Relaxed surfaces of Nb3Ti8SbO26 (P2/m)

Miller indices refer to the conventional cell with roughly a = 12.5 Å, b = 7.6 Å, c = 10.4 Å, beta = 100.9°. A slab's termination, or an adsorbate's site, needn't be the most stable one. Unless it was free, the lattice is the bulk crystal's, which may come from another functional.

A (001) slab with H2O added as an adsorbate (2 H, 6 Nb, 53 O, 2 Sb and 16 Ti atoms), relaxed in r2SCAN+U with the first 28 atoms held:
79
Lattice="7.5908 0 0 0 12.4475 0 0 0 23.4956" pbc="T T F"
O 7.588 8.161 6.089
O 3.792 8.23 6.213
O 1.9 1.959 6.333
O 5.686 1.958 6.334
O 1.898 5.959 6.252
O 5.69 5.959 6.253
O 3.793 4.31 6.4
O 7.589 4.324 6.354
O 1.887 10.456 6.358
O 5.698 10.456 6.357
O 7.588 12.082 6.435
O 3.792 12.103 6.455
Sb 7.59 6.301 6.612
Nb 3.794 6.444 6.748
Nb 7.587 10.04 6.74
Ti 1.907 0.157 6.836
Ti 5.676 0.157 6.837
Ti 1.948 3.722 6.797
Ti 5.64 3.722 6.797
Ti 3.792 10.116 6.77
O 1.88 0.123 8.54
O 5.706 0.121 8.54
O 1.892 3.843 8.494
O 5.694 3.844 8.494
O 0 6.479 8.464
O 3.794 6.464 8.491
O 7.587 9.929 8.493
O 3.793 10.013 8.48
Nb 7.59 6.319 10.366
Ti 3.801 10.03 10.385
Ti 1.927 0.183 10.494
Ti 5.637 0.183 10.495
O 1.936 1.989 10.49
O 5.625 1.989 10.485
Ti 1.932 3.787 10.486
Ti 5.636 3.79 10.487
O 3.784 4.285 10.481
O 7.583 4.286 10.472
O 1.9 5.981 10.495
O 5.675 5.965 10.493
O 3.803 8.211 10.492
O 7.547 8.214 10.514
O 1.896 10.445 10.502
O 5.677 10.457 10.517
O 3.785 12.133 10.502
O 7.584 12.138 10.528
Ti 3.799 6.4 10.596
Nb 0.002 10.1 10.677
O 1.899 0.148 12.485
O 5.673 0.159 12.485
O 5.698 3.847 12.452
O 1.874 3.854 12.452
O 3.787 6.42 12.514
O 7.579 6.476 12.485
O 3.758 9.957 12.484
O 0.014 9.964 12.58
Ti 1.933 0.263 14.181
Ti 5.626 0.26 14.181
Ti 1.903 3.819 14.155
Ti 5.662 3.814 14.155
Ti 3.783 6.316 14.22
Nb 7.578 6.361 14.236
Nb 3.777 9.99 14.224
O 3.783 4.326 14.541
Sb 7.572 10.139 14.46
O 7.577 4.329 14.562
O 1.877 5.965 14.641
O 5.688 5.967 14.641
O 3.781 12.123 14.587
O 7.577 12.125 14.617
O 1.898 2.022 14.667
O 5.664 2.02 14.669
O 5.657 10.47 14.697
O 3.775 8.204 14.79
O 1.9 10.482 14.763
O 7.577 8.228 14.894
H 0.015 9.098 16.779
O 7.584 10.07 16.767
H 0.879 10.363 17.012

A (001) slab with H2O added as an adsorbate (2 H, 6 Nb, 53 O, 2 Sb and 16 Ti atoms), relaxed in r2SCAN+U with the first 28 atoms held:
79
Lattice="7.5908 0 0 0 12.4475 0 0 0 23.4956" pbc="T T F"
O 7.588 8.161 6.089
O 3.792 8.23 6.213
O 1.9 1.959 6.333
O 5.686 1.958 6.334
O 1.898 5.959 6.252
O 5.69 5.959 6.253
O 3.793 4.31 6.4
O 7.589 4.324 6.354
O 1.887 10.456 6.358
O 5.698 10.456 6.357
O 7.588 12.082 6.435
O 3.792 12.103 6.455
Sb 7.59 6.301 6.612
Nb 3.794 6.444 6.748
Nb 7.587 10.04 6.74
Ti 1.907 0.157 6.836
Ti 5.676 0.157 6.837
Ti 1.948 3.722 6.797
Ti 5.64 3.722 6.797
Ti 3.792 10.116 6.77
O 1.88 0.123 8.54
O 5.706 0.121 8.54
O 1.892 3.843 8.494
O 5.694 3.844 8.494
O 0 6.479 8.464
O 3.794 6.464 8.491
O 7.587 9.929 8.493
O 3.793 10.013 8.48
Nb 7.579 6.327 10.39
Ti 3.786 10.028 10.387
Ti 1.942 0.192 10.501
Ti 5.645 0.19 10.501
O 1.958 1.99 10.488
O 5.633 1.99 10.488
Ti 1.942 3.795 10.48
Ti 5.652 3.794 10.483
O 3.794 4.291 10.475
O 7.587 4.285 10.468
O 1.902 5.972 10.494
O 5.681 5.973 10.499
O 3.794 8.216 10.49
O 7.586 8.216 10.508
O 1.905 10.454 10.495
O 5.68 10.458 10.491
O 3.793 12.14 10.514
O 7.589 12.147 10.518
Ti 3.781 6.399 10.59
Nb 7.583 10.113 10.612
O 1.874 3.841 12.439
O 5.712 3.838 12.442
O 1.893 0.145 12.498
O 5.695 0.144 12.497
O 3.783 6.419 12.495
O 0.003 6.48 12.535
O 3.801 9.959 12.5
O 7.585 9.97 12.519
Ti 1.913 3.818 14.14
Ti 5.681 3.816 14.145
Ti 1.953 0.261 14.195
Ti 5.639 0.26 14.195
Ti 3.785 6.301 14.202
Nb 3.797 9.981 14.241
Nb 7.575 6.383 14.308
Sb 0.002 10.141 14.368
O 3.796 4.304 14.526
O 7.59 4.322 14.581
O 1.907 5.94 14.623
O 5.68 5.947 14.595
O -0.001 12.112 14.641
O 3.797 12.117 14.594
O 1.902 2.02 14.677
O 5.687 2.017 14.673
O 1.903 10.48 14.738
O 5.691 10.47 14.739
O 3.785 8.192 14.781
O 0.02 8.291 14.894
O 0.024 6.235 16.75
H 0.306 5.325 16.906
H 0.765 6.791 17.015

A (001) slab with H2O added as an adsorbate (2 H, 6 Nb, 53 O, 2 Sb and 16 Ti atoms), relaxed in r2SCAN+U with the first 28 atoms held:
79
Lattice="7.5908 0 0 0 12.4475 0 0 0 23.4956" pbc="T T F"
O 7.588 8.161 6.089
O 3.792 8.23 6.213
O 1.9 1.959 6.333
O 5.686 1.958 6.334
O 1.898 5.959 6.252
O 5.69 5.959 6.253
O 3.793 4.31 6.4
O 7.589 4.324 6.354
O 1.887 10.456 6.358
O 5.698 10.456 6.357
O 7.588 12.082 6.435
O 3.792 12.103 6.455
Sb 7.59 6.301 6.612
Nb 3.794 6.444 6.748
Nb 7.587 10.04 6.74
Ti 1.907 0.157 6.836
Ti 5.676 0.157 6.837
Ti 1.948 3.722 6.797
Ti 5.64 3.722 6.797
Ti 3.792 10.116 6.77
O 1.88 0.123 8.54
O 5.706 0.121 8.54
O 1.892 3.843 8.494
O 5.694 3.844 8.494
O 0 6.479 8.464
O 3.794 6.464 8.491
O 7.587 9.929 8.493
O 3.793 10.013 8.48
Nb 7.59 6.316 10.354
Ti 3.8 10.035 10.384
Ti 1.933 0.175 10.483
Ti 5.651 0.175 10.486
O 1.946 1.987 10.472
O 5.64 1.987 10.468
Ti 1.945 3.781 10.478
Ti 5.642 3.781 10.478
O 3.792 4.281 10.471
O 7.587 4.286 10.481
O 1.905 5.975 10.493
O 5.679 5.974 10.492
O 3.797 8.207 10.494
O 7.584 8.214 10.549
O 1.894 10.441 10.536
O 3.794 12.117 10.481
Ti 3.796 6.404 10.588
O 5.692 10.44 10.556
O 7.59 12.119 10.552
Nb 0.005 10.088 10.792
O 1.907 3.839 12.45
O 5.673 3.837 12.45
O 1.93 0.189 12.459
O 5.663 0.2 12.461
O 3.79 6.415 12.524
O 7.584 6.449 12.475
O 3.766 9.966 12.47
O 0.025 9.923 12.703
Ti 1.963 0.279 14.155
Ti 5.632 0.278 14.158
Ti 1.954 3.792 14.15
Ti 5.622 3.79 14.151
Nb 7.582 6.209 14.203
Ti 3.788 6.345 14.227
Nb 3.794 10.016 14.209
O 7.583 4.271 14.518
O 3.787 4.335 14.552
Sb 7.589 10.26 14.605
O 5.654 10.536 14.634
O 0.004 12.237 14.566
O 3.799 12.161 14.557
O 1.949 2.034 14.684
O 5.636 2.034 14.687
O 1.878 5.965 14.654
O 5.694 5.958 14.653
O 1.942 10.556 14.708
O 3.787 8.217 14.774
O 7.562 8.177 14.953
H 7.575 8.268 15.924
O 7.536 10.101 16.578
H 0.724 10.527 16.951

A (001) slab with H2O added as an adsorbate (2 H, 6 Nb, 53 O, 2 Sb and 16 Ti atoms), relaxed in r2SCAN+U with the first 28 atoms held:
79
Lattice="7.5908 0 0 0 12.4475 0 0 0 23.4956" pbc="T T F"
O 7.588 8.161 6.089
O 3.792 8.23 6.213
O 1.9 1.959 6.333
O 5.686 1.958 6.334
O 1.898 5.959 6.252
O 5.69 5.959 6.253
O 3.793 4.31 6.4
O 7.589 4.324 6.354
O 1.887 10.456 6.358
O 5.698 10.456 6.357
O 7.588 12.082 6.435
O 3.792 12.103 6.455
Sb 7.59 6.301 6.612
Nb 3.794 6.444 6.748
Nb 7.587 10.04 6.74
Ti 1.907 0.157 6.836
Ti 5.676 0.157 6.837
Ti 1.948 3.722 6.797
Ti 5.64 3.722 6.797
Ti 3.792 10.116 6.77
O 1.88 0.123 8.54
O 5.706 0.121 8.54
O 1.892 3.843 8.494
O 5.694 3.844 8.494
O 0 6.479 8.464
O 3.794 6.464 8.491
O 7.587 9.929 8.493
O 3.793 10.013 8.48
Nb 7.585 6.316 10.365
Ti 3.794 10.031 10.384
Ti 1.937 0.183 10.492
Ti 5.648 0.182 10.496
O 1.952 1.988 10.49
O 5.635 1.987 10.488
Ti 1.943 3.789 10.485
Ti 5.646 3.787 10.486
O 3.792 4.283 10.48
O 7.587 4.283 10.471
O 1.905 5.971 10.493
O 5.68 5.971 10.493
O 3.793 8.21 10.491
O 7.585 8.213 10.513
O 5.685 10.45 10.517
O 1.902 10.45 10.501
O 3.794 12.13 10.502
O 7.589 12.138 10.528
Ti 3.789 6.401 10.594
Nb 0.001 10.098 10.676
O 1.905 0.146 12.484
O 5.683 0.153 12.488
O 5.703 3.848 12.452
O 1.879 3.851 12.451
O 3.791 6.417 12.513
O 7.587 6.476 12.483
O 3.772 9.954 12.485
O 0.022 9.957 12.583
Ti 1.946 0.261 14.178
Ti 5.642 0.257 14.184
Ti 1.91 3.816 14.154
Ti 5.671 3.812 14.155
Ti 3.79 6.312 14.219
Nb 7.584 6.359 14.234
Nb 3.794 9.985 14.225
O 3.79 4.322 14.539
Sb 7.585 10.133 14.463
O 7.585 4.328 14.561
O 1.885 5.963 14.639
O 5.695 5.963 14.637
O 0.001 12.121 14.619
O 3.792 12.12 14.586
O 1.906 2.019 14.666
O 5.678 2.018 14.669
O 5.673 10.471 14.703
O 3.788 8.199 14.791
O 1.915 10.476 14.761
O 7.58 8.225 14.899
H 0.058 9.128 16.848
O 0.046 10.097 16.776
H 0.946 10.387 16.975

A (001) slab with NH3 added as an adsorbate (3 H, 1 N, 6 Nb, 52 O, 2 Sb and 16 Ti atoms), relaxed in r2SCAN+U with the first 28 atoms held:
80
Lattice="7.5908 0 0 0 12.4475 0 0 0 23.4956" pbc="T T F"
O 7.588 8.161 6.089
O 3.792 8.23 6.213
O 1.9 1.959 6.333
O 5.686 1.958 6.334
O 1.898 5.959 6.252
O 5.69 5.959 6.253
O 3.793 4.31 6.4
O 7.589 4.324 6.354
O 1.887 10.456 6.358
O 5.698 10.456 6.357
O 7.588 12.082 6.435
O 3.792 12.103 6.455
Sb 7.59 6.301 6.612
Nb 3.794 6.444 6.748
Nb 7.587 10.04 6.74
Ti 1.907 0.157 6.836
Ti 5.676 0.157 6.837
Ti 1.948 3.722 6.797
Ti 5.64 3.722 6.797
Ti 3.792 10.116 6.77
O 1.88 0.123 8.54
O 5.706 0.121 8.54
O 1.892 3.843 8.494
O 5.694 3.844 8.494
O 0 6.479 8.464
O 3.794 6.464 8.491
O 7.587 9.929 8.493
O 3.793 10.013 8.48
Nb 0.001 6.32 10.369
Ti 3.792 10.031 10.383
Ti 5.638 0.187 10.494
O 1.95 1.988 10.521
O 5.625 1.992 10.489
Ti 1.943 3.79 10.477
Ti 5.647 3.793 10.482
O 3.795 4.288 10.475
O 7.588 4.284 10.466
O 1.907 5.978 10.492
O 5.682 5.971 10.497
O 3.793 8.213 10.486
O 7.585 8.212 10.483
O 1.901 10.452 10.501
O 5.679 10.459 10.486
O 3.789 12.136 10.524
O 7.588 12.141 10.53
Ti 1.931 0.183 10.559
Ti 3.796 6.403 10.596
Nb 7.586 10.104 10.606
O 1.881 3.908 12.431
O 1.889 0.113 12.546
O 5.697 0.148 12.486
O 5.711 3.848 12.456
O 3.802 6.428 12.511
O 7.586 6.51 12.497
O 3.798 9.947 12.486
O 7.569 9.918 12.513
Ti 1.917 3.868 14.131
Ti 5.644 0.254 14.18
Ti 5.683 3.824 14.156
Ti 3.807 6.328 14.219
Nb 0 6.398 14.249
Nb 3.788 9.982 14.226
Ti 1.949 0.282 14.278
Sb 7.583 10.117 14.358
O 3.802 4.338 14.541
O 1.913 2.075 14.617
O 0.003 4.357 14.562
O 1.894 5.99 14.632
O 5.705 5.974 14.64
O 3.815 12.102 14.584
O 7.564 12.089 14.626
O 5.689 2.019 14.683
O 1.891 10.418 14.73
O 5.686 10.452 14.735
O 3.81 8.2 14.791
O 7.58 8.265 14.919
N 1.917 0.245 16.649
H 2.72 0.785 16.949
H 1.083 0.729 16.959
H 1.953 11.788 17.102

A (001) slab with NH3 added as an adsorbate (3 H, 1 N, 6 Nb, 52 O, 2 Sb and 16 Ti atoms), relaxed in r2SCAN+U with the first 28 atoms held:
80
Lattice="7.5908 0 0 0 12.4475 0 0 0 23.4956" pbc="T T F"
O 7.588 8.161 6.089
O 3.792 8.23 6.213
O 1.9 1.959 6.333
O 5.686 1.958 6.334
O 1.898 5.959 6.252
O 5.69 5.959 6.253
O 3.793 4.31 6.4
O 7.589 4.324 6.354
O 1.887 10.456 6.358
O 5.698 10.456 6.357
O 7.588 12.082 6.435
O 3.792 12.103 6.455
Sb 7.59 6.301 6.612
Nb 3.794 6.444 6.748
Nb 7.587 10.04 6.74
Ti 1.907 0.157 6.836
Ti 5.676 0.157 6.837
Ti 1.948 3.722 6.797
Ti 5.64 3.722 6.797
Ti 3.792 10.116 6.77
O 1.88 0.123 8.54
O 5.706 0.121 8.54
O 1.892 3.843 8.494
O 5.694 3.844 8.494
O 0 6.479 8.464
O 3.794 6.464 8.491
O 7.587 9.929 8.493
O 3.793 10.013 8.48
Nb 7.579 6.329 10.399
Ti 3.785 10.028 10.386
Ti 1.945 0.193 10.5
Ti 5.648 0.191 10.5
O 1.963 1.99 10.485
O 5.639 1.99 10.486
Ti 1.945 3.797 10.479
Ti 5.656 3.795 10.48
O 3.795 4.293 10.469
O 7.587 4.284 10.472
O 1.904 5.971 10.499
O 5.682 5.973 10.497
O 3.787 8.216 10.491
O 7.587 8.218 10.508
O 1.906 10.456 10.492
O 5.679 10.457 10.49
O 3.794 12.141 10.515
O 7.589 12.15 10.516
Ti 3.781 6.397 10.589
Nb 7.583 10.115 10.606
O 1.887 3.834 12.438
O 5.696 3.837 12.438
O 1.89 0.148 12.498
O 5.691 0.143 12.497
O 3.796 6.417 12.498
O 7.588 6.481 12.54
O 3.797 9.957 12.502
O 7.585 9.981 12.513
Ti 1.91 3.815 14.138
Ti 5.677 3.814 14.139
Ti 1.947 0.262 14.194
Ti 5.632 0.26 14.194
Ti 3.792 6.299 14.203
Nb 3.791 9.983 14.242
Nb 7.588 6.375 14.325
Sb 7.585 10.145 14.361
O 3.794 4.304 14.529
O 7.588 4.312 14.544
O 1.908 5.943 14.623
O 5.678 5.943 14.626
O 3.79 12.116 14.597
O 7.588 12.115 14.643
O 1.904 2.018 14.679
O 5.679 2.017 14.675
O 1.896 10.476 14.737
O 5.685 10.48 14.742
O 3.793 8.193 14.792
O 7.587 8.303 14.89
N 0.005 6.288 16.77
H 7.581 5.336 17.115
H 0.837 6.745 17.123
H 6.789 6.778 17.137

A (001) slab with NH3 added as an adsorbate (3 H, 1 N, 6 Nb, 52 O, 2 Sb and 16 Ti atoms), relaxed in r2SCAN+U with the first 28 atoms held:
80
Lattice="7.5908 0 0 0 12.4475 0 0 0 23.4956" pbc="T T F"
O 7.588 8.161 6.089
O 3.792 8.23 6.213
O 1.9 1.959 6.333
O 5.686 1.958 6.334
O 1.898 5.959 6.252
O 5.69 5.959 6.253
O 3.793 4.31 6.4
O 7.589 4.324 6.354
O 1.887 10.456 6.358
O 5.698 10.456 6.357
O 7.588 12.082 6.435
O 3.792 12.103 6.455
Sb 7.59 6.301 6.612
Nb 3.794 6.444 6.748
Nb 7.587 10.04 6.74
Ti 1.907 0.157 6.836
Ti 5.676 0.157 6.837
Ti 1.948 3.722 6.797
Ti 5.64 3.722 6.797
Ti 3.792 10.116 6.77
O 1.88 0.123 8.54
O 5.706 0.121 8.54
O 1.892 3.843 8.494
O 5.694 3.844 8.494
O 0 6.479 8.464
O 3.794 6.464 8.491
O 7.587 9.929 8.493
O 3.793 10.013 8.48
Nb 0.001 6.321 10.369
Ti 3.799 10.028 10.426
Ti 1.935 0.188 10.496
Ti 5.637 0.187 10.496
O 1.951 1.991 10.487
O 5.625 1.992 10.485
Ti 1.941 3.791 10.486
Ti 5.649 3.791 10.486
O 3.793 4.287 10.477
O 7.588 4.283 10.472
O 1.905 5.97 10.494
O 5.683 5.972 10.493
O 3.799 8.215 10.514
O 7.589 8.211 10.488
O 1.906 10.456 10.501
O 5.679 10.457 10.502
O 3.792 12.142 10.514
O 7.588 12.14 10.511
Ti 3.799 6.395 10.592
Nb 0.001 10.107 10.604
O 1.889 0.151 12.483
O 5.708 0.156 12.483
O 1.879 3.848 12.452
O 5.709 3.848 12.453
O 3.792 6.385 12.499
O 7.586 6.499 12.5
O 0.001 9.93 12.509
O 3.794 9.982 12.558
Ti 1.963 0.258 14.179
Ti 5.651 0.26 14.179
Ti 1.901 3.813 14.155
Ti 5.68 3.814 14.156
Ti 3.792 6.284 14.207
Nb 7.588 6.387 14.251
Nb 3.804 9.963 14.327
Sb 0.009 10.133 14.352
O 3.793 4.307 14.544
O 7.587 4.343 14.562
O 1.884 5.962 14.64
O 5.701 5.964 14.641
O 0.008 12.114 14.625
O 3.805 12.152 14.588
O 1.895 2.018 14.672
O 5.701 2.019 14.674
O 1.889 10.483 14.733
O 5.719 10.48 14.726
O 3.795 8.147 14.764
O 0.006 8.273 14.912
N 3.796 10.11 16.792
H 2.958 9.665 17.148
H 3.812 11.069 17.118
H 4.596 9.623 17.18

A (001) slab with NH3 added as an adsorbate (3 H, 1 N, 6 Nb, 52 O, 2 Sb and 16 Ti atoms), relaxed in r2SCAN+U with the first 28 atoms held:
80
Lattice="7.5908 0 0 0 12.4475 0 0 0 23.4956" pbc="T T F"
O 7.588 8.161 6.089
O 3.792 8.23 6.213
O 1.9 1.959 6.333
O 5.686 1.958 6.334
O 1.898 5.959 6.252
O 5.69 5.959 6.253
O 3.793 4.31 6.4
O 7.589 4.324 6.354
O 1.887 10.456 6.358
O 5.698 10.456 6.357
O 7.588 12.082 6.435
O 3.792 12.103 6.455
Sb 7.59 6.301 6.612
Nb 3.794 6.444 6.748
Nb 7.587 10.04 6.74
Ti 1.907 0.157 6.836
Ti 5.676 0.157 6.837
Ti 1.948 3.722 6.797
Ti 5.64 3.722 6.797
Ti 3.792 10.116 6.77
O 1.88 0.123 8.54
O 5.706 0.121 8.54
O 1.892 3.843 8.494
O 5.694 3.844 8.494
O 0 6.479 8.464
O 3.794 6.464 8.491
O 7.587 9.929 8.493
O 3.793 10.013 8.48
Nb 7.584 6.317 10.365
Ti 3.791 10.029 10.383
Ti 1.938 0.181 10.489
Ti 5.65 0.18 10.49
O 1.955 1.987 10.485
O 5.638 1.987 10.486
Ti 1.945 3.787 10.485
Ti 5.65 3.786 10.486
O 3.795 4.282 10.482
O 7.588 4.282 10.47
O 1.907 5.967 10.492
O 5.68 5.972 10.492
O 0.004 8.214 10.524
O 3.788 8.208 10.49
O 1.901 10.45 10.514
O 5.685 10.448 10.515
O 3.794 12.129 10.5
O 7.589 12.137 10.527
Ti 3.787 6.399 10.593
Nb 7.588 10.099 10.698
O 1.901 0.157 12.481
O 5.684 0.155 12.483
O 1.879 3.84 12.454
O 5.705 3.842 12.454
O 3.792 6.417 12.514
O 7.589 6.454 12.478
O 3.795 9.95 12.481
O 7.588 9.976 12.605
Ti 1.944 0.257 14.175
Ti 5.643 0.258 14.177
Ti 1.91 3.808 14.156
Ti 5.674 3.809 14.156
Ti 3.791 6.306 14.22
Nb 7.587 6.352 14.23
Nb 3.792 9.984 14.221
O 3.792 4.317 14.543
Sb 7.588 10.124 14.499
O 7.587 4.315 14.57
O 1.888 5.951 14.641
O 5.696 5.952 14.64
O 3.794 12.123 14.586
O 7.587 12.128 14.63
O 1.908 2.013 14.684
O 5.677 2.014 14.681
O 1.922 10.48 14.735
O 5.662 10.473 14.744
O 3.791 8.198 14.8
O 7.589 8.206 14.867
N 0.017 10.167 16.766
H 0.763 9.56 17.084
H 6.718 9.817 17.101
H 0.167 11.113 17.095

A (001) slab (6 Nb, 52 O, 2 Sb and 16 Ti atoms), relaxed in r2SCAN+U with the first 28 atoms held:
76
Lattice="7.5908 0 0 0 12.4475 0 0 0 23.4956" pbc="T T F"
O 7.588 8.161 6.089
O 3.792 8.23 6.213
O 1.9 1.959 6.333
O 5.686 1.958 6.334
O 1.898 5.959 6.252
O 5.69 5.959 6.253
O 3.793 4.31 6.4
O 7.589 4.324 6.354
O 1.887 10.456 6.358
O 5.698 10.456 6.357
O 7.588 12.082 6.435
O 3.792 12.103 6.455
Sb 7.59 6.301 6.612
Nb 3.794 6.444 6.748
Nb 7.587 10.04 6.74
Ti 1.907 0.157 6.836
Ti 5.676 0.157 6.837
Ti 1.948 3.722 6.797
Ti 5.64 3.722 6.797
Ti 3.792 10.116 6.77
O 1.88 0.123 8.54
O 5.706 0.121 8.54
O 1.892 3.843 8.494
O 5.694 3.844 8.494
O 0 6.479 8.464
O 3.794 6.464 8.491
O 7.587 9.929 8.493
O 3.793 10.013 8.48
Nb 7.586 6.32 10.371
Ti 3.793 10.029 10.39
Ti 1.937 0.187 10.502
Ti 5.644 0.186 10.503
O 1.955 1.989 10.495
O 5.632 1.989 10.494
Ti 1.943 3.792 10.488
Ti 5.647 3.791 10.489
O 3.794 4.288 10.479
O 7.588 4.284 10.47
O 1.906 5.971 10.497
O 5.682 5.974 10.496
O 3.791 8.213 10.494
O 7.59 8.213 10.496
O 1.905 10.454 10.496
O 5.681 10.454 10.496
O 3.793 12.138 10.512
O 7.589 12.143 10.519
Ti 3.79 6.4 10.602
Nb 7.589 10.105 10.619
O 1.892 0.137 12.496
O 5.694 0.137 12.496
O 1.879 3.855 12.45
O 5.708 3.856 12.45
O 3.794 6.416 12.511
O 7.589 6.496 12.498
O 7.587 9.949 12.527
O 3.793 9.959 12.501
Ti 1.947 0.257 14.193
Ti 5.639 0.257 14.194
Ti 1.909 3.822 14.154
Ti 5.678 3.822 14.154
Ti 3.793 6.311 14.222
Nb 3.793 9.982 14.244
Nb 7.589 6.386 14.251
Sb 7.588 10.125 14.379
O 3.793 4.323 14.534
O 7.589 4.344 14.556
O 1.888 5.97 14.633
O 5.699 5.97 14.634
O 3.793 12.117 14.59
O 7.588 12.102 14.636
O 1.9 2.02 14.658
O 5.686 2.021 14.658
O 1.897 10.468 14.738
O 5.689 10.469 14.738
O 3.794 8.197 14.78
O 7.588 8.265 14.9
